Relaxed structures from a DFT study of N on O's site in a stack of monoclinic HfO2(001) between TiN(111) electrodes

They can include metastable forms and reference structures, such as a clean host or a free molecule. Learned potentials proposed many of the starting structures, and made any amorphous part.

A periodic cell (Hf72N61O143Ti80, net moment 0.5 μB), relaxed in r2SCAN:
356
Lattice="15.3412 0 0 0 10.3626 0 -0.6477 1.15 25.4566" pbc="T T T"
Ti 14.051 2.755 0.016
Ti 6.367 5.351 0.005
Ti 4.794 7.955 0.015
Ti 9.363 0.074 0.127
Ti 0.229 0.196 0.097
Ti 6.382 0.157 0.08
Ti 1.684 2.704 0.115
Ti 4.816 2.684 0.058
Ti 7.893 2.75 0.086
Ti 9.358 5.313 0.101
Ti 0.186 5.385 0.108
Ti 1.688 7.923 0.135
Ti 7.836 7.93 0.069
N 10.978 0.999 1.128
N 14.021 1.027 1.146
N 3.276 3.582 1.141
N 6.339 3.61 1.137
N 12.496 3.622 1.129
N 1.773 6.164 1.124
N 4.79 6.176 1.125
N 10.968 6.175 1.102
N 13.986 6.213 1.144
N 12.48 8.802 1.11
N 1.79 0.982 1.155
N 4.793 0.993 1.161
N 7.88 1.008 1.218
N 0.203 3.596 1.165
N 9.437 3.576 1.159
N 7.868 6.186 1.168
N 9.414 8.728 1.168
N 0.173 8.786 1.161
N 3.265 8.762 1.167
N 6.345 8.755 1.173
Ti 3.271 1.824 2.34
Ti 12.497 1.844 2.311
Ti 4.797 4.443 2.294
Ti 10.976 4.447 2.307
Ti 13.996 4.452 2.319
Ti 3.273 7.009 2.315
Ti 12.48 7.023 2.268
Ti 9.413 7.056 2.327
Ti 4.805 9.627 2.337
Ti 10.957 9.635 2.323
Ti 14.002 9.637 2.322
Ti 0.213 1.859 2.398
Ti 6.362 1.875 2.379
Ti 9.399 1.885 2.361
Ti 1.754 4.47 2.352
Ti 7.861 4.46 2.365
Ti 6.348 7.015 2.36
Ti 0.192 7.06 2.383
Ti 1.752 9.637 2.364
Ti 7.877 9.624 2.384
N 1.736 2.703 3.609
N 4.797 2.717 3.582
N 7.886 2.736 3.607
N 10.962 2.732 3.584
N 14.004 2.721 3.589
N 0.201 5.303 3.599
N 3.266 5.304 3.58
N 6.328 5.308 3.581
N 9.413 5.302 3.584
N 12.483 5.315 3.555
N 1.723 7.89 3.615
N 4.798 7.892 3.582
N 7.866 7.889 3.595
N 10.947 7.902 3.554
N 13.999 7.911 3.573
N 0.19 10.481 3.609
N 3.261 10.486 3.6
N 6.332 10.491 3.593
N 9.42 10.498 3.591
N 12.473 10.508 3.572
Ti 4.789 0.969 4.822
Ti 7.867 1.012 4.818
Ti 10.938 1.007 4.839
Ti 0.203 3.585 4.833
Ti 3.257 3.56 4.82
Ti 6.337 3.582 4.813
Ti 12.484 3.576 4.827
Ti 4.776 6.15 4.809
Ti 1.74 6.159 4.836
Ti 7.878 6.191 4.833
Ti 10.932 6.159 4.798
Ti 14.026 6.18 4.815
Ti 3.244 8.736 4.832
Ti 6.343 8.767 4.832
Ti 9.367 8.766 4.825
Ti 12.472 8.767 4.766
Ti 1.704 0.971 4.875
Ti 14.01 0.999 4.859
Ti 9.412 3.578 4.859
Ti 0.18 8.773 4.861
N 12.464 7.036 5.945
N 0.188 1.815 6.046
N 3.275 1.828 6.04
N 6.339 1.837 6.004
N 9.43 1.874 6.013
N 1.741 4.411 6.046
N 7.88 4.444 6.045
N 14.022 4.427 6.024
N 4.78 4.463 5.981
N 10.946 4.452 6.023
N 3.266 7.014 6.032
N 6.344 7.018 6.014
N 9.396 7.016 5.99
N 4.788 9.646 5.998
N 7.843 9.599 6.038
N 13.991 9.623 6.046
N 10.89 9.652 5.987
N 12.44 1.858 6.091
N 0.165 7.009 6.081
N 1.732 9.588 6.057
Ti 10.958 7.922 7.002
Ti 14.037 2.683 7.141
Ti 4.856 2.764 7.063
Ti 6.332 5.254 7.112
Ti 12.536 5.33 7.063
Ti 4.838 7.927 7.06
Ti 12.434 10.396 7.126
Ti 6.344 10.454 7.126
Ti 9.326 10.549 7.1
Ti 1.716 2.649 7.176
Ti 7.869 2.667 7.186
Ti 0.198 5.216 7.179
Ti 3.303 5.281 7.17
Ti 9.403 5.363 7.178
Ti 7.895 7.797 7.229
Ti 1.718 7.851 7.163
Ti 13.84 7.887 7.175
Ti 0.203 10.406 7.207
Ti 3.301 10.455 7.181
Ti 10.979 2.806 7.257
O 3.31 3.426 8.376
O 7.816 6.035 8.44
O 3.301 8.6 8.391
O 7.885 0.902 8.533
O 6.244 3.533 8.461
O 13.885 6.152 8.488
N 12.082 8.644 8.54
O 6.244 8.674 8.471
O 13.775 0.96 8.609
O 0.397 3.581 8.557
O 0.346 8.729 8.576
O 11.205 2.917 9.278
Hf 4.292 1.787 9.636
Hf 4.256 6.962 9.632
Hf 9.549 1.871 9.653
Hf 10.409 7.696 9.716
Hf 2.195 4.547 9.805
Hf 12.268 4.525 9.83
Hf 2.198 9.723 9.834
Hf 15.069 2.107 9.885
Hf 7.36 4.605 9.887
Hf 14.975 7.238 9.861
Hf 7.337 9.663 9.889
Hf 12.576 10.024 9.971
O 5.659 0.498 10.302
O 5.627 5.698 10.305
O 10.783 5.84 10.385
O 10.765 10.773 10.393
O 0.614 5.621 10.47
O 0.616 10.783 10.485
O 13.812 3.486 10.809
O 8.791 3.362 10.879
O 8.844 8.538 10.865
O 13.877 8.689 10.931
O 3.584 3.337 10.961
O 3.61 8.516 10.972
O 3.222 0.733 11.186
O 8.37 0.765 11.217
O 3.196 5.912 11.189
O 13.572 6.092 11.222
O 13.664 0.957 11.335
O 8.283 5.899 11.287
O 1.02 3.218 11.394
O 1.069 8.422 11.425
O 11.418 8.64 11.468
O 6.351 3.565 11.57
O 6.391 8.745 11.577
O 11.49 3.709 11.767
Hf 4.795 4.802 12.11
Hf 14.979 4.817 12.138
Hf 4.803 9.979 12.117
Hf 9.866 4.897 12.164
Hf -0.278 9.978 12.219
Hf 9.876 10.014 12.18
Hf 2.511 2.245 12.546
Hf 7.615 2.281 12.523
Hf 7.634 7.408 12.513
Hf 12.705 2.341 12.574
Hf 2.501 7.411 12.55
Hf 12.743 7.448 12.56
O 6.029 1.025 12.928
O 11.161 1.028 12.946
O 6.004 6.212 12.936
O 0.998 0.928 13.041
O 0.939 6.103 13.016
O 11.13 6.263 12.979
O 4.088 3.345 13.514
O 14.307 3.332 13.505
O 9.19 3.36 13.511
O 4.083 8.529 13.521
O 9.197 8.521 13.51
O 14.315 8.485 13.538
O 3.652 0.711 13.78
O 8.765 0.697 13.791
O 3.637 5.891 13.79
O 8.768 5.902 13.831
O 13.859 5.869 13.82
O 13.921 0.663 13.868
O 6.815 3.026 14.32
O 1.664 3.087 14.261
O 6.818 8.194 14.328
O 1.657 8.257 14.274
O 11.963 2.975 14.438
O 11.927 8.238 14.352
Hf 0.086 1.788 14.791
Hf 5.195 1.799 14.752
Hf 10.297 1.792 14.78
Hf 0.071 6.963 14.779
Hf 5.195 6.981 14.757
Hf 10.311 6.989 14.788
Hf 2.954 4.409 15.173
Hf 8.072 4.4 15.18
Hf 13.191 4.402 15.223
Hf 2.955 9.588 15.177
Hf 8.059 9.571 15.175
Hf 13.197 9.583 15.225
O 1.334 5.616 15.599
O 6.425 5.582 15.56
O 11.529 5.563 15.56
O 11.522 10.736 15.553
O 1.335 10.792 15.606
O 6.425 10.76 15.554
O 4.506 3.28 16.125
O 9.634 3.286 16.143
O 14.749 3.28 16.149
O 4.506 8.461 16.131
O 9.629 8.472 16.152
O 14.752 8.456 16.17
O 4.063 0.741 16.408
O 9.162 0.752 16.391
O 4.063 5.922 16.425
O 9.168 5.932 16.423
O 14.293 5.933 16.443
O 14.303 0.749 16.462
O 2.147 3.627 16.978
O 7.251 3.615 16.972
O 2.155 8.809 16.993
O 7.259 8.798 16.992
O 12.426 3.699 17.09
O 12.412 8.859 17.074
Hf 0.516 4.829 17.416
Hf 5.612 4.803 17.389
Hf 10.725 4.825 17.404
Hf 0.513 10.003 17.428
Hf 5.607 9.981 17.387
Hf 10.715 9.996 17.385
Hf 3.371 2.222 17.805
Hf 8.488 2.224 17.798
Hf 13.63 2.23 17.843
Hf 3.37 7.399 17.82
Hf 8.496 7.403 17.821
Hf 13.626 7.414 17.858
O 11.93 1.092 18.133
O 11.922 6.299 18.144
O 6.863 0.996 18.205
O 1.729 1.051 18.193
O 1.733 6.225 18.208
O 6.865 6.181 18.216
O -0.157 3.346 18.778
O 4.93 3.327 18.752
O 10.044 3.318 18.759
O -0.157 8.526 18.812
O 4.931 8.508 18.759
O 10.049 8.511 18.781
O 9.591 5.851 19.027
O 4.489 11.049 19.035
O 9.572 11.021 18.987
O 4.493 5.867 19.064
O 14.72 5.874 19.067
O 14.721 11.042 19.082
O 2.573 2.963 19.628
O 7.658 2.982 19.585
O 7.676 8.146 19.635
O 12.885 2.864 19.733
O 2.572 8.133 19.657
O 12.87 8.072 19.759
Hf 11.178 1.73 19.991
Hf 6.057 1.756 20.017
Hf 6.07 6.926 20.035
Hf 11.172 6.928 20.026
Hf 0.926 1.79 20.071
Hf 0.913 6.976 20.086
Hf 3.759 4.385 20.427
Hf 8.933 4.356 20.426
Hf 3.767 9.573 20.418
Hf 8.927 9.579 20.422
Hf 14.056 4.384 20.454
Hf 14.059 9.573 20.495
O 12.373 5.502 20.713
O 2.137 5.568 20.821
O 12.382 10.674 20.758
O 2.156 10.751 20.8
O 7.307 5.573 20.943
O 7.286 10.745 20.938
O 10.566 3.294 21.315
O 0.23 3.234 21.424
O 5.307 3.207 21.362
O 5.338 8.397 21.363
O 10.504 8.466 21.386
O 0.21 8.402 21.488
O 9.973 11.065 21.534
O 9.973 5.873 21.635
O 4.936 5.82 21.721
O -0.242 5.863 21.726
O -0.233 11.044 21.713
O 4.921 11.033 21.661
O 8.112 3.451 22.142
O 2.955 3.654 22.231
O 8.052 8.683 22.264
O 3.013 8.874 22.267
O 13.271 3.819 22.359
O 13.284 9.059 22.51
Hf 6.447 4.561 22.604
Hf 6.382 9.809 22.62
Hf 1.296 4.745 22.72
Hf 11.539 4.764 22.687
Hf 11.464 9.936 22.708
Hf 1.331 9.93 22.754
Hf 14.021 2.013 22.865
Hf 4.021 2.113 22.944
Hf 9.687 2.292 22.945
Hf 14.049 7.238 22.918
Hf 4.109 7.308 22.927
Hf 9.477 7.445 22.939
O 12.07 1.493 23.132
O 12.106 6.644 23.172
O 2.228 1.266 23.335
O 2.471 6.277 23.322
O 5.631 3.105 24.067
O 5.694 8.306 24.08
O -0.184 3.035 24.213
O 7.292 5.596 24.165
O 7.195 10.766 24.232
O 10.076 10.914 24.227
O 4.432 10.804 24.283
O 8.676 2.945 24.526
Ti 11.884 1.29 25.265
Ti 2.603 6.404 25.334
Ti 11.869 6.486 25.273
Ti 2.626 1.19 25.362
Ti 10.342 3.883 25.417
Ti 10.3 9.092 25.401
Ti 13.381 9.114 25.416

A periodic cell (Hf72N61O143Ti80, net moment 0.4 μB), relaxed in r2SCAN:
356
Lattice="15.3412 0 0 0 10.3626 0 -0.6477 1.15 25.4566" pbc="T T T"
Ti 4.89 7.95 0.014
Ti 9.434 0.072 0.136
Ti 0.314 0.207 0.066
Ti 6.473 0.165 0.072
Ti 1.775 2.709 0.101
Ti 4.914 2.689 0.055
Ti 7.978 2.775 0.09
Ti 9.437 5.319 0.111
Ti 0.273 5.39 0.088
Ti 1.773 7.926 0.11
Ti 7.93 7.939 0.062
N 1.885 0.986 1.129
N 4.885 0.992 1.149
N 11.058 1.005 1.13
N 14.105 1.04 1.124
N 0.29 3.605 1.142
N 3.371 3.583 1.129
N 6.429 3.62 1.138
N 12.577 3.634 1.114
N 1.865 6.17 1.101
N 4.883 6.181 1.118
N 11.05 6.185 1.101
N 14.068 6.226 1.124
N 0.26 8.797 1.131
N 12.556 8.813 1.097
N 7.963 1.02 1.224
N 9.521 3.583 1.17
N 7.955 6.194 1.173
N 9.501 8.734 1.182
N 3.358 8.761 1.151
N 6.44 8.764 1.167
Ti 3.37 1.829 2.324
Ti 12.587 1.864 2.284
Ti 1.85 4.478 2.331
Ti 4.894 4.451 2.294
Ti 11.062 4.463 2.309
Ti 14.082 4.463 2.292
Ti 3.364 7.014 2.299
Ti 12.57 7.038 2.263
Ti 0.283 7.069 2.344
Ti 9.499 7.069 2.344
Ti 1.846 9.643 2.328
Ti 4.901 9.635 2.328
Ti 11.046 9.649 2.334
Ti 14.085 9.647 2.289
Ti 0.31 1.866 2.362
Ti 6.449 1.881 2.377
Ti 9.486 1.895 2.377
Ti 7.949 4.467 2.366
Ti 6.441 7.027 2.357
Ti 7.969 9.626 2.394
N 14.094 2.743 3.549
N 12.567 5.341 3.543
N 14.089 7.925 3.541
N 1.838 2.716 3.581
N 4.896 2.727 3.577
N 7.977 2.742 3.615
N 11.047 2.742 3.582
N 0.303 5.314 3.556
N 3.372 5.314 3.562
N 6.424 5.318 3.581
N 9.511 5.318 3.597
N 1.832 7.895 3.58
N 4.9 7.901 3.574
N 7.972 7.902 3.606
N 11.038 7.918 3.572
N 0.295 10.493 3.564
N 3.363 10.494 3.577
N 6.43 10.503 3.594
N 9.519 10.505 3.61
N 12.564 10.522 3.552
Ti 1.817 0.978 4.833
Ti 4.889 0.984 4.822
Ti 7.973 1.014 4.837
Ti 14.112 1.019 4.79
Ti 0.298 3.599 4.79
Ti 3.361 3.576 4.798
Ti 6.443 3.589 4.82
Ti 12.569 3.605 4.813
Ti 1.833 6.157 4.814
Ti 4.881 6.163 4.81
Ti 7.964 6.199 4.825
Ti 11.027 6.208 4.834
Ti 14.146 6.171 4.765
Ti 0.3 8.783 4.791
Ti 3.355 8.758 4.808
Ti 6.441 8.776 4.826
Ti 12.561 8.777 4.79
Ti 11.045 1.029 4.852
Ti 9.504 3.596 4.869
Ti 9.501 8.772 4.869
N 0.304 1.838 5.995
N 3.367 1.842 6.015
N 6.43 1.849 6.017
N 9.527 1.869 6.033
N 1.846 4.425 5.999
N 4.88 4.478 5.991
N 11.044 4.469 6.033
N 14.118 4.46 5.967
N 0.316 7.004 6.014
N 3.364 7.021 6.011
N 6.423 7.028 6.009
N 9.518 7.042 6.017
N 12.552 7.069 5.976
N 1.844 9.599 6.005
N 11.041 9.645 6.036
N 4.875 9.658 5.994
N 14.126 9.651 5.958
N 12.552 1.905 6.051
N 7.959 4.457 6.052
N 7.961 9.623 6.056
Ti 12.654 5.34 7.05
Ti 1.827 2.705 7.124
Ti 14.148 2.721 7.061
Ti 4.932 2.77 7.07
Ti 0.288 5.223 7.122
Ti 6.43 5.28 7.12
Ti 9.508 5.371 7.136
Ti 1.837 7.885 7.11
Ti 4.929 7.938 7.062
Ti 14.043 7.91 7.054
Ti 0.307 10.443 7.118
Ti 6.429 10.46 7.111
Ti 9.489 10.528 7.142
Ti 12.651 10.457 7.094
Ti 7.956 2.695 7.187
Ti 3.364 5.288 7.182
Ti 7.965 7.841 7.165
Ti 3.363 10.472 7.18
Ti 11.052 2.805 7.266
Ti 11.094 7.995 7.289
O 14.1 1.105 8.344
N 12.808 8.758 8.271
O 3.367 3.436 8.392
O 14.082 6.183 8.365
O 3.376 8.6 8.391
O 6.309 8.725 8.447
O 0.432 3.491 8.548
O 6.303 3.552 8.452
O 7.95 0.866 8.56
O 7.979 6.104 8.567
O 0.464 8.668 8.567
O 11.197 2.889 9.282
Hf 4.179 1.774 9.636
Hf 4.197 6.948 9.637
Hf 9.516 1.895 9.695
Hf 9.53 7.119 9.695
Hf 2.103 4.536 9.783
Hf 2.124 9.684 9.795
Hf 14.951 2.059 9.908
Hf 12.195 4.515 9.865
Hf 7.277 4.557 9.949
Hf 14.861 7.304 9.871
Hf 11.941 9.382 9.955
Hf 7.218 9.736 9.959
O 5.559 0.517 10.341
O 5.579 5.693 10.325
O 10.617 5.617 10.442
O 0.53 5.664 10.431
O 0.557 10.765 10.463
O 10.615 10.787 10.493
O 13.742 3.465 10.8
O 8.707 3.354 10.935
O 8.645 8.538 10.933
O 3.487 3.325 10.967
O 3.484 8.498 10.975
O 13.646 8.585 10.973
O 3.117 0.723 11.184
O 13.565 0.933 11.244
O 3.12 5.903 11.178
O 13.442 6.03 11.19
O 8.243 0.785 11.261
O 8.256 5.957 11.281
O 0.943 3.241 11.39
O 0.917 8.393 11.39
O 6.271 3.562 11.588
O 6.243 8.74 11.61
O 11.414 3.63 11.825
O 11.238 8.617 11.783
Hf 4.682 4.786 12.127
Hf 14.884 4.792 12.108
Hf 4.669 9.971 12.147
Hf 14.884 9.978 12.148
Hf 9.803 4.818 12.238
Hf 9.751 10.007 12.25
Hf 2.394 2.223 12.542
Hf 2.374 7.395 12.537
Hf 12.632 2.236 12.567
Hf 7.512 2.255 12.575
Hf 7.508 7.42 12.578
Hf 12.646 7.386 12.617
O 0.853 0.915 13.005
O 5.915 1.011 12.954
O 11.041 1.008 13.004
O 0.837 6.084 13.001
O 5.91 6.186 12.955
O 11.04 6.187 13.031
O 3.99 3.322 13.518
O 14.219 3.299 13.484
O 3.973 8.504 13.526
O 14.221 8.473 13.544
O 9.097 3.309 13.571
O 9.076 8.492 13.589
O 13.787 0.638 13.838
O 3.539 0.688 13.784
O 8.647 0.679 13.839
O 13.773 5.831 13.813
O 3.535 5.867 13.782
O 8.652 5.863 13.851
O 1.574 3.048 14.273
O 1.567 8.222 14.277
O 6.706 3.015 14.355
O 6.696 8.19 14.365
O 11.905 2.908 14.486
O 11.883 8.117 14.47
Hf -0.021 1.76 14.767
Hf 5.09 1.778 14.77
Hf 10.22 1.765 14.82
Hf -0.025 6.944 14.775
Hf 10.211 6.948 14.827
Hf 5.084 6.957 14.773
Hf 2.86 4.384 15.175
Hf 7.982 4.376 15.218
Hf 13.102 4.365 15.22
Hf 7.975 9.55 15.226
Hf 13.112 9.549 15.237
Hf 2.857 9.562 15.18
O 11.425 5.498 15.572
O 1.246 5.594 15.586
O 6.338 5.572 15.58
O 6.338 10.75 15.576
O 11.422 10.669 15.563
O 1.236 10.762 15.584
O 4.423 3.268 16.139
O 14.673 3.259 16.141
O 4.421 8.447 16.144
O 9.556 3.266 16.186
O 9.555 8.444 16.203
O 14.68 8.436 16.177
O 3.975 5.907 16.424
O 14.209 5.92 16.437
O 3.972 11.09 16.406
O 9.084 11.091 16.426
O 14.215 11.097 16.444
O 9.085 5.912 16.45
O 2.07 3.621 16.984
O 7.172 3.603 17.007
O 2.076 8.801 17
O 7.181 8.785 17.027
O 12.375 3.706 17.129
O 12.37 8.88 17.134
Hf 0.437 4.82 17.407
Hf 5.539 4.804 17.404
Hf 10.662 4.81 17.43
Hf 0.434 9.992 17.419
Hf 5.53 9.979 17.398
Hf 10.65 9.976 17.418
Hf 3.303 2.217 17.806
Hf 8.43 2.214 17.827
Hf 13.568 2.214 17.841
Hf 3.303 7.392 17.824
Hf 8.437 7.395 17.855
Hf 13.563 7.397 17.866
O 11.847 1.115 18.119
O 11.841 6.316 18.138
O 6.8 0.986 18.225
O 1.656 1.05 18.173
O 1.664 6.217 18.198
O 6.801 6.176 18.236
O -0.216 3.336 18.772
O 4.871 3.321 18.764
O 9.991 3.308 18.788
O -0.214 8.516 18.815
O 4.871 8.5 18.771
O 9.994 8.502 18.822
O 4.422 11.044 19.021
O 9.508 11.014 19.016
O 9.531 5.845 19.052
O 4.429 5.865 19.062
O 14.66 5.859 19.06
O 14.657 11.027 19.066
O 2.522 2.955 19.633
O 7.608 2.98 19.614
O 2.519 8.123 19.657
O 7.62 8.149 19.663
O 12.859 2.818 19.765
O 12.84 8.024 19.797
Hf 11.135 1.717 20
Hf 5.996 1.761 20.02
Hf 6.013 6.931 20.049
Hf 11.119 6.926 20.044
Hf 0.872 1.782 20.053
Hf 0.864 6.964 20.076
Hf 3.715 4.382 20.43
Hf 8.891 4.35 20.447
Hf 14.008 4.374 20.448
Hf 3.72 9.568 20.412
Hf 8.857 9.586 20.462
Hf 14.017 9.558 20.489
O 12.3 5.452 20.68
O 12.304 10.603 20.712
O 2.095 5.564 20.819
O 2.098 10.735 20.782
O 7.28 5.589 20.957
O 7.232 10.772 20.976
O 10.542 3.291 21.325
O 0.198 3.228 21.413
O 5.288 3.236 21.375
O 5.308 8.428 21.375
O 10.439 8.456 21.42
O 0.188 8.396 21.486
O 4.854 11.065 21.625
O 9.94 11.064 21.557
O 4.905 5.84 21.708
O -0.275 5.857 21.706
O 9.941 5.877 21.668
O -0.269 11.043 21.693
O 8.096 3.466 22.178
O 2.92 3.653 22.232
O 7.981 8.716 22.304
O 2.98 8.872 22.262
O 13.268 3.843 22.381
O 13.277 9.066 22.516
Hf 6.428 4.601 22.627
Hf 1.266 4.755 22.72
Hf 11.523 4.776 22.683
Hf 1.314 9.949 22.741
Hf 6.296 9.874 22.672
Hf 11.45 9.925 22.701
Hf 14.049 2.042 22.858
Hf 4.037 2.153 22.942
Hf 9.674 2.296 22.941
Hf 4.103 7.328 22.929
Hf 14.088 7.258 22.914
Hf 9.373 7.449 22.943
O 12.124 1.464 23.103
O 12.189 6.609 23.171
O 2.282 1.246 23.336
O 2.487 6.266 23.322
O 5.693 3.109 24.066
O 7.388 5.632 24.146
O 5.735 8.294 24.087
O -0.094 3.065 24.181
O 4.574 10.783 24.211
O 7.282 10.782 24.236
O 10.14 10.926 24.236
O 8.742 2.953 24.552
Ti 11.954 1.296 25.245
Ti 2.681 6.399 25.331
Ti 11.945 6.493 25.265
Ti 2.71 1.189 25.355
Ti 10.409 3.887 25.422
Ti 13.483 3.913 25.441
Ti 5.806 6.511 25.448
Ti 10.363 9.095 25.409
Ti 13.458 9.122 25.39
